Relaxed structures: Fm-3m Al(111) on R-3m Tl2O(0001)

19 cells of Al(111) on 12 of Tl2O(0001), with [5-3-2] along [10-10]; the film is strained by −0.8% and −0.8% in the plane and +0.8% along its normal. The learned potential PET-MAD placed the film on the substrate, for up to three pairs of terminations. DFT then relaxed up to 6 Å on each side of the interface, with the rest of the substrate held and the rest of the film rigid, and the same atoms of each slab alone.

The interface (Al114O48Tl96), relaxed in r2SCAN+rVV10:
258
Lattice="0 12.1676 0 -10.5375 -6.0838 0 0 0 50.4" pbc="T T F"
Tl -7.025 -2.031 6.878
Tl -8.782 1.011 6.878
Tl -5.269 1.011 6.878
Tl -1.757 1.011 6.878
Tl -7.025 4.053 6.878
Tl -3.513 4.053 6.878
Tl 0 4.053 6.878
Tl -8.782 7.095 6.878
Tl -5.269 7.095 6.878
Tl -1.757 7.095 6.878
Tl -3.513 10.136 6.878
Tl 0 10.136 6.878
O -8.787 -3.046 8.386
O -5.275 -3.046 8.386
O -7.031 -0.004 8.386
O -3.518 -0.004 8.386
O -0.006 -0.004 8.386
O -8.787 3.038 8.386
O -5.275 3.038 8.386
O -1.762 3.038 8.386
O -7.031 6.08 8.386
O -3.518 6.079 8.386
O -0.006 6.08 8.386
O -1.762 9.121 8.386
Tl -7.025 -4.057 9.901
Tl -8.781 -1.015 9.901
Tl -5.269 -1.015 9.901
Tl -1.756 -1.015 9.901
Tl -7.025 2.027 9.901
Tl -3.513 2.027 9.901
Tl 0 2.027 9.901
Tl -8.781 5.069 9.901
Tl -5.269 5.069 9.901
Tl -1.756 5.069 9.901
Tl -3.513 8.111 9.901
Tl 0 8.111 9.901
Tl -8.781 -3.042 13.242
Tl -5.269 -3.042 13.242
Tl -7.025 0 13.242
Tl -3.513 0 13.242
Tl 0 0 13.242
Tl -8.781 3.042 13.242
Tl -5.269 3.042 13.242
Tl -1.756 3.042 13.242
Tl -7.025 6.084 13.242
Tl -3.513 6.084 13.242
Tl 0 6.084 13.242
Tl -1.756 9.126 13.242
O -7.025 -4.056 14.757
O -8.781 -1.014 14.757
O -5.269 -1.014 14.757
O -1.756 -1.014 14.757
O -7.025 2.028 14.757
O -3.513 2.028 14.757
O 0 2.028 14.757
O -8.781 5.07 14.757
O -5.269 5.07 14.757
O -1.756 5.07 14.757
O -3.513 8.112 14.757
O 0 8.112 14.757
Tl -8.781 -5.07 16.267
Tl -7.025 -2.028 16.267
Tl -3.513 -2.028 16.267
Tl -8.781 1.014 16.267
Tl -5.269 1.014 16.267
Tl -1.756 1.014 16.267
Tl -7.025 4.056 16.267
Tl -3.513 4.056 16.267
Tl 0 4.056 16.267
Tl -5.269 7.098 16.267
Tl -1.756 7.098 16.267
Tl 0 10.14 16.267
Tl -8.781 -3.042 19.615
Tl -5.269 -3.042 19.615
Tl -7.025 0 19.615
Tl -3.513 0 19.615
Tl 0 0 19.615
Tl -8.781 3.042 19.615
Tl -5.269 3.042 19.615
Tl -1.756 3.042 19.615
Tl -7.025 6.084 19.615
Tl -3.513 6.084 19.615
Tl 0 6.084 19.615
Tl -1.756 9.126 19.615
O -7.025 -4.056 21.124
O -8.781 -1.014 21.124
O -5.269 -1.014 21.124
O -1.756 -1.014 21.124
O -7.025 2.028 21.124
O -3.513 2.028 21.124
O 0 2.028 21.124
O -8.781 5.07 21.124
O -5.269 5.07 21.124
O -1.756 5.07 21.124
O -3.513 8.112 21.124
O 0 8.112 21.124
Tl -8.781 -5.07 22.639
Tl -7.025 -2.028 22.639
Tl -3.513 -2.028 22.639
Tl -8.781 1.014 22.639
Tl -5.269 1.014 22.639
Tl -1.756 1.014 22.639
Tl -7.025 4.056 22.639
Tl -3.513 4.056 22.639
Tl 0 4.056 22.639
Tl -5.269 7.098 22.639
Tl -1.756 7.098 22.639
Tl 0 10.14 22.639
Tl -7.046 -4.048 25.918
Tl -8.796 -1.007 25.932
Tl -5.292 -0.991 25.93
Tl -1.784 -0.992 25.942
Tl -7.057 2.033 25.929
Tl -3.532 2.044 25.922
Tl -0.011 2.036 25.941
Tl -8.814 5.07 25.937
Tl -5.297 5.075 25.894
Tl -1.772 5.079 25.902
Tl -3.54 8.13 25.898
Tl -0.029 8.121 25.924
O -7.007 -2.034 27.441
O -3.541 -2.019 27.439
O -8.826 1.004 27.446
O -5.284 1.066 27.44
O -7.035 4.059 27.433
O -3.531 4.103 27.416
O -0.013 4.068 27.443
O -5.264 7.087 27.415
O -1.813 7.09 27.421
O -1.77 1.061 27.456
O -8.755 7.077 27.455
O -0.052 10.12 27.458
Tl -8.796 -3.029 28.939
Tl -5.292 -3.044 28.911
Tl -7.048 0.014 28.948
Tl -3.547 0.022 28.946
Tl -0.027 0.011 28.949
Tl -8.807 3.046 28.941
Tl -5.284 3.064 28.915
Tl -1.784 3.075 28.921
Tl -7.032 6.081 28.911
Tl -3.542 6.096 28.881
Tl -0.039 6.103 28.919
Tl -1.802 9.129 28.919
Al -3.618 6.143 31.926
Al -8.064 -4.111 32.044
Al -9.72 -1.859 32.046
Al -6.953 -1.547 32.047
Al -4.177 -1.229 32.03
Al -8.607 0.703 32.049
Al -5.83 1.015 32.046
Al -3.054 1.335 32.041
Al -10.273 2.943 32.036
Al -7.494 3.257 32.036
Al -4.719 3.576 31.987
Al -1.945 3.902 31.995
Al -6.397 5.815 31.984
Al -0.842 6.471 31.984
Al -5.294 8.379 31.979
Al -2.513 8.706 31.978
Al -0.288 1.655 32.063
Al -9.166 5.495 32.058
Al -1.4 11.261 32.054
Al -9.351 -5.05 34.398
Al -8.248 -2.489 34.387
Al -5.472 -2.175 34.376
Al -9.914 -0.247 34.38
Al -7.133 0.071 34.386
Al -4.359 0.392 34.388
Al -1.589 0.715 34.4
Al -8.793 2.31 34.388
Al -6.015 2.634 34.381
Al -3.251 2.959 34.378
Al -0.487 3.28 34.388
Al -10.457 4.551 34.398
Al -7.677 4.872 34.386
Al -4.909 5.193 34.36
Al -2.148 5.516 34.361
Al -6.575 7.431 34.371
Al -3.808 7.749 34.356
Al -1.037 8.071 34.373
Al -2.699 10.312 34.384
Al -9.546 -3.442 36.685
Al -6.773 -3.122 36.685
Al -8.437 -0.88 36.685
Al -5.664 -0.56 36.685
Al -2.891 -0.24 36.685
Al -0.118 0.08 36.685
Al -10.101 1.361 36.685
Al -7.328 1.681 36.685
Al -4.555 2.002 36.685
Al -1.782 2.322 36.685
Al -8.992 3.923 36.685
Al -6.219 4.243 36.685
Al -3.446 4.563 36.685
Al -0.673 4.883 36.685
Al -7.883 6.484 36.685
Al -5.109 6.805 36.685
Al -2.337 7.125 36.685
Al -4 9.366 36.685
Al -1.227 9.686 36.685
Al -8.067 -4.082 39
Al -9.731 -1.841 39
Al -6.958 -1.521 39
Al -4.185 -1.2 39
Al -8.622 0.721 39
Al -5.849 1.041 39
Al -3.076 1.361 39
Al -0.303 1.681 39
Al -10.286 2.962 39
Al -7.513 3.282 39
Al -4.74 3.603 39
Al -1.967 3.923 39
Al -9.177 5.524 39
Al -6.404 5.844 39
Al -3.631 6.164 39
Al -0.858 6.484 39
Al -5.294 8.406 39
Al -2.521 8.726 39
Al -1.412 11.287 39
Al -9.359 -5.047 41.308
Al -8.25 -2.486 41.308
Al -5.477 -2.165 41.308
Al -9.914 -0.244 41.308
Al -7.141 0.076 41.308
Al -4.368 0.396 41.308
Al -1.595 0.717 41.308
Al -8.804 2.317 41.308
Al -6.031 2.638 41.308
Al -3.258 2.958 41.308
Al -0.485 3.278 41.308
Al -10.468 4.559 41.308
Al -7.695 4.879 41.308
Al -4.922 5.199 41.308
Al -2.149 5.519 41.308
Al -6.586 7.441 41.308
Al -3.813 7.761 41.308
Al -1.04 8.081 41.308
Al -2.704 10.323 41.308
Al -9.547 -3.452 43.637
Al -6.774 -3.132 43.637
Al -8.438 -0.891 43.637
Al -5.665 -0.57 43.637
Al -2.892 -0.25 43.637
Al -0.119 0.07 43.637
Al -10.102 1.351 43.637
Al -7.329 1.671 43.637
Al -4.556 1.991 43.637
Al -1.783 2.311 43.637
Al -8.992 3.912 43.637
Al -6.219 4.233 43.637
Al -3.446 4.553 43.637
Al -0.673 4.873 43.637
Al -7.883 6.474 43.637
Al -5.11 6.794 43.637
Al -2.337 7.114 43.637
Al -4.001 9.356 43.637
Al -1.228 9.676 43.637

The strained slab of Fm-3m Al(111) alone (Al114), relaxed in r2SCAN+rVV10:
114
Lattice="0 12.1676 0 -10.5375 -6.0838 0 0 0 25.6" pbc="T T F"
Al -8.056 -4.096 7.005
Al -9.72 -1.855 7.005
Al -6.947 -1.535 7.005
Al -4.174 -1.214 7.005
Al -8.611 0.707 7.005
Al -5.838 1.027 7.005
Al -3.065 1.347 7.005
Al -0.292 1.667 7.005
Al -10.275 2.948 7.005
Al -7.502 3.268 7.005
Al -4.729 3.589 7.005
Al -1.956 3.909 7.005
Al -9.166 5.51 7.005
Al -6.393 5.83 7.005
Al -3.62 6.15 7.005
Al -0.847 6.47 7.005
Al -5.284 8.392 7.005
Al -2.51 8.712 7.005
Al -1.401 11.274 7.005
Al -9.348 -5.059 9.335
Al -8.239 -2.497 9.335
Al -5.466 -2.177 9.335
Al -9.902 -0.256 9.335
Al -7.13 0.064 9.335
Al -4.356 0.384 9.335
Al -1.584 0.705 9.335
Al -8.793 2.305 9.335
Al -6.02 2.626 9.335
Al -3.247 2.946 9.335
Al -0.474 3.266 9.335
Al -10.457 4.547 9.335
Al -7.684 4.867 9.335
Al -4.911 5.187 9.335
Al -2.138 5.508 9.335
Al -6.575 7.429 9.335
Al -3.802 7.749 9.335
Al -1.029 8.069 9.335
Al -2.693 10.31 9.335
Al -9.535 -3.457 11.643
Al -6.762 -3.136 11.643
Al -8.426 -0.895 11.643
Al -5.653 -0.575 11.643
Al -2.88 -0.255 11.643
Al -0.107 0.066 11.643
Al -10.09 1.346 11.643
Al -7.317 1.667 11.643
Al -4.544 1.987 11.643
Al -1.771 2.307 11.643
Al -8.98 3.908 11.643
Al -6.207 4.228 11.643
Al -3.434 4.548 11.643
Al -0.661 4.869 11.643
Al -7.871 6.47 11.643
Al -5.098 6.79 11.643
Al -2.325 7.11 11.643
Al -3.989 9.351 11.643
Al -1.216 9.672 11.643
Al -8.056 -4.097 13.958
Al -9.72 -1.856 13.958
Al -6.947 -1.535 13.958
Al -4.174 -1.215 13.958
Al -8.611 0.706 13.958
Al -5.838 1.026 13.958
Al -3.065 1.346 13.958
Al -0.292 1.667 13.958
Al -10.275 2.947 13.958
Al -7.502 3.268 13.958
Al -4.728 3.588 13.958
Al -1.955 3.908 13.958
Al -9.165 5.509 13.958
Al -6.392 5.829 13.958
Al -3.619 6.149 13.958
Al -0.846 6.47 13.958
Al -5.283 8.391 13.958
Al -2.51 8.711 13.958
Al -1.401 11.273 13.958
Al -9.348 -5.062 16.266
Al -8.239 -2.5 16.266
Al -5.465 -2.18 16.266
Al -9.902 -0.259 16.266
Al -7.129 0.061 16.266
Al -4.356 0.382 16.266
Al -1.583 0.702 16.266
Al -8.793 2.303 16.266
Al -6.02 2.623 16.266
Al -3.247 2.943 16.266
Al -0.474 3.263 16.266
Al -10.457 4.544 16.266
Al -7.684 4.864 16.266
Al -4.911 5.184 16.266
Al -2.138 5.505 16.266
Al -6.575 7.426 16.266
Al -3.802 7.746 16.266
Al -1.029 8.066 16.266
Al -2.692 10.308 16.266
Al -9.536 -3.467 18.595
Al -6.763 -3.147 18.595
Al -8.426 -0.905 18.595
Al -5.653 -0.585 18.595
Al -2.88 -0.265 18.595
Al -0.107 0.055 18.595
Al -10.09 1.336 18.595
Al -7.317 1.656 18.595
Al -4.544 1.976 18.595
Al -1.771 2.297 18.595
Al -8.981 3.898 18.595
Al -6.208 4.218 18.595
Al -3.435 4.538 18.595
Al -0.662 4.858 18.595
Al -7.872 6.459 18.595
Al -5.099 6.779 18.595
Al -2.326 7.1 18.595
Al -3.99 9.341 18.595
Al -1.217 9.661 18.595

The interface (Al114O48Tl96), relaxed in r2SCAN+rVV10:
258
Lattice="0 12.1676 0 -10.5375 -6.0838 0 0 0 50.4" pbc="T T F"
Tl -8.78 -5.068 6.803
Tl -7.024 -2.026 6.803
Tl -3.512 -2.026 6.803
Tl -8.78 1.016 6.803
Tl -5.268 1.016 6.803
Tl -1.755 1.016 6.803
Tl -7.024 4.058 6.803
Tl -3.512 4.058 6.803
Tl 0.001 4.058 6.803
Tl -5.268 7.1 6.803
Tl -1.755 7.1 6.803
Tl 0.001 10.142 6.803
O -8.786 -3.041 8.309
O -5.273 -3.041 8.309
O -7.03 0.001 8.309
O -3.517 0.001 8.309
O -0.005 0.001 8.309
O -8.786 3.043 8.309
O -5.273 3.043 8.309
O -1.761 3.043 8.309
O -7.03 6.085 8.309
O -3.517 6.085 8.309
O -0.005 6.085 8.309
O -1.761 9.127 8.309
Tl -10.536 -4.051 9.827
Tl -7.024 -4.051 9.827
Tl -8.78 -1.009 9.827
Tl -5.268 -1.01 9.827
Tl -1.755 -1.01 9.827
Tl -10.536 2.033 9.827
Tl -7.024 2.033 9.827
Tl -3.511 2.033 9.827
Tl -8.78 5.074 9.827
Tl -5.268 5.074 9.827
Tl -1.755 5.074 9.827
Tl -3.511 8.116 9.827
Tl -8.781 -5.07 13.259
Tl -7.025 -2.028 13.259
Tl -3.513 -2.028 13.259
Tl -8.781 1.014 13.259
Tl -5.269 1.014 13.259
Tl -1.756 1.014 13.259
Tl -7.025 4.056 13.259
Tl -3.513 4.056 13.259
Tl 0 4.056 13.259
Tl -5.269 7.098 13.259
Tl -1.756 7.098 13.259
Tl 0 10.14 13.259
O -8.781 -3.042 14.769
O -5.269 -3.042 14.769
O -7.025 0 14.769
O -3.513 0 14.769
O 0 0 14.769
O -8.781 3.042 14.769
O -5.269 3.042 14.769
O -1.756 3.042 14.769
O -7.025 6.084 14.769
O -3.513 6.084 14.769
O 0 6.084 14.769
O -1.756 9.126 14.769
Tl -7.025 -4.056 16.284
Tl -8.781 -1.014 16.284
Tl -5.269 -1.014 16.284
Tl -1.756 -1.014 16.284
Tl -7.025 2.028 16.284
Tl -3.513 2.028 16.284
Tl 0 2.028 16.284
Tl -8.781 5.07 16.284
Tl -5.269 5.07 16.284
Tl -1.756 5.07 16.284
Tl -3.513 8.112 16.284
Tl 0 8.112 16.284
Tl -8.781 -3.042 19.62
Tl -5.269 -3.042 19.62
Tl -7.025 0 19.62
Tl -3.513 0 19.62
Tl 0 0 19.62
Tl -8.781 3.042 19.62
Tl -5.269 3.042 19.62
Tl -1.756 3.042 19.62
Tl -7.025 6.084 19.62
Tl -3.513 6.084 19.62
Tl 0 6.084 19.62
Tl -1.756 9.126 19.62
O -7.025 -4.056 21.135
O -8.781 -1.014 21.135
O -5.269 -1.014 21.135
O -1.756 -1.014 21.135
O -7.025 2.028 21.135
O -3.513 2.028 21.135
O 0 2.028 21.135
O -8.781 5.07 21.135
O -5.269 5.07 21.135
O -1.756 5.07 21.135
O -3.513 8.112 21.135
O 0 8.112 21.135
Tl -8.781 -5.07 22.645
Tl -7.025 -2.028 22.645
Tl -3.513 -2.028 22.645
Tl -8.781 1.014 22.645
Tl -5.269 1.014 22.645
Tl -1.756 1.014 22.645
Tl -7.025 4.056 22.645
Tl -3.513 4.056 22.645
Tl 0 4.056 22.645
Tl -5.269 7.098 22.645
Tl -1.756 7.098 22.645
Tl 0 10.14 22.645
Tl -8.787 -3.066 26.005
Tl -10.521 -0.017 26.001
Tl -7.019 -0.02 25.987
Tl -3.514 -0.007 25.963
Tl -8.77 3.021 25.994
Tl -5.266 3.036 25.994
Tl -1.757 3.039 26.001
Tl -7.034 6.06 25.994
Tl -3.51 6.071 25.981
Tl -5.274 9.102 25.961
Tl -1.748 9.109 25.959
Tl -0.004 12.152 25.985
O -8.738 -1.054 27.517
O -5.232 -1.055 27.476
O -10.536 2.021 27.494
O -6.988 1.994 27.503
O -3.508 2.017 27.495
O -0.029 1.991 27.513
O -8.813 5.029 27.504
O -5.264 5.087 27.495
O -1.748 5.101 27.505
O -7.016 8.08 27.496
O -3.506 8.126 27.469
O -1.785 11.122 27.474
Tl -3.512 10.12 28.944
Tl -7.006 -2.057 28.982
Tl -8.772 1.004 29.004
Tl -5.262 0.986 28.981
Tl -1.775 0.99 28.981
Tl -7.022 4.043 29.013
Tl -0.005 4.044 29.012
Tl -3.518 4.051 29.008
Tl -8.786 7.073 29.007
Tl -5.257 7.088 28.978
Tl -1.758 7.103 28.977
Tl -0.016 10.13 28.976
Al -2.393 0.468 32.049
Al -3.498 10.072 32
Al -0.721 10.402 32.041
Al -10.152 -5.292 32.101
Al -9.043 -2.741 32.132
Al -6.275 -2.423 32.069
Al -7.942 -0.18 32.12
Al -5.174 0.14 32.061
Al -9.598 2.074 32.107
Al -6.83 2.386 32.116
Al -4.055 2.701 32.102
Al -1.277 3.024 32.121
Al -8.486 4.636 32.11
Al -5.707 4.948 32.114
Al -2.931 5.265 32.109
Al -0.165 5.588 32.13
Al -7.372 7.189 32.109
Al -4.597 7.506 32.061
Al -1.823 7.832 32.057
Al -6.454 -0.805 34.446
Al -3.686 -0.488 34.428
Al -0.917 -0.167 34.441
Al -5.351 1.756 34.447
Al -9.793 3.684 34.447
Al -3.127 6.89 34.447
Al -4.785 9.124 34.433
Al -2.026 9.447 34.429
Al -10.337 -3.686 34.467
Al -7.555 -3.365 34.459
Al -9.23 -1.118 34.469
Al -8.128 1.444 34.457
Al -2.578 2.076 34.453
Al -7.013 4.002 34.455
Al -4.237 4.323 34.457
Al -1.467 4.647 34.468
Al -8.672 6.24 34.457
Al -5.892 6.564 34.452
Al -0.364 7.213 34.456
Al -8.87 -4.314 36.755
Al -10.534 -2.073 36.755
Al -7.761 -1.753 36.755
Al -4.988 -1.433 36.755
Al -2.215 -1.112 36.755
Al -9.425 0.489 36.755
Al -6.652 0.809 36.755
Al -3.879 1.129 36.755
Al -1.106 1.449 36.755
Al -8.315 3.05 36.755
Al -5.542 3.371 36.755
Al -2.769 3.691 36.755
Al -9.979 5.292 36.755
Al -7.206 5.612 36.755
Al -4.433 5.932 36.755
Al -1.66 6.252 36.755
Al -6.097 8.174 36.755
Al -3.324 8.494 36.755
Al -0.551 8.814 36.755
Al -10.164 -5.275 39.07
Al -9.055 -2.713 39.07
Al -6.282 -2.393 39.07
Al -7.946 -0.152 39.07
Al -5.173 0.169 39.07
Al -2.4 0.489 39.07
Al -9.61 2.09 39.07
Al -6.837 2.41 39.07
Al -4.064 2.73 39.07
Al -1.29 3.05 39.07
Al -8.5 4.651 39.07
Al -5.727 4.971 39.07
Al -2.954 5.292 39.07
Al -0.181 5.612 39.07
Al -7.391 7.213 39.07
Al -4.618 7.533 39.07
Al -1.845 7.853 39.07
Al -3.509 10.095 39.07
Al -0.736 10.415 39.07
Al -10.347 -3.678 41.378
Al -7.574 -3.358 41.378
Al -9.237 -1.117 41.378
Al -6.464 -0.796 41.378
Al -3.691 -0.476 41.378
Al -0.918 -0.156 41.378
Al -8.128 1.445 41.378
Al -5.355 1.765 41.378
Al -2.582 2.085 41.378
Al -9.792 3.686 41.378
Al -7.019 4.007 41.378
Al -4.246 4.327 41.378
Al -1.473 4.647 41.378
Al -8.683 6.248 41.378
Al -5.91 6.568 41.378
Al -3.137 6.888 41.378
Al -0.364 7.209 41.378
Al -4.801 9.13 41.378
Al -2.027 9.45 41.378
Al -8.871 -4.325 43.707
Al -10.534 -2.083 43.707
Al -7.761 -1.763 43.707
Al -4.988 -1.443 43.707
Al -2.215 -1.123 43.707
Al -9.425 0.478 43.707
Al -6.652 0.798 43.707
Al -3.879 1.119 43.707
Al -1.106 1.439 43.707
Al -8.316 3.04 43.707
Al -5.543 3.36 43.707
Al -2.77 3.68 43.707
Al -9.98 5.281 43.707
Al -7.207 5.601 43.707
Al -4.434 5.922 43.707
Al -1.661 6.242 43.707
Al -6.098 8.163 43.707
Al -3.325 8.483 43.707
Al -0.552 8.803 43.707
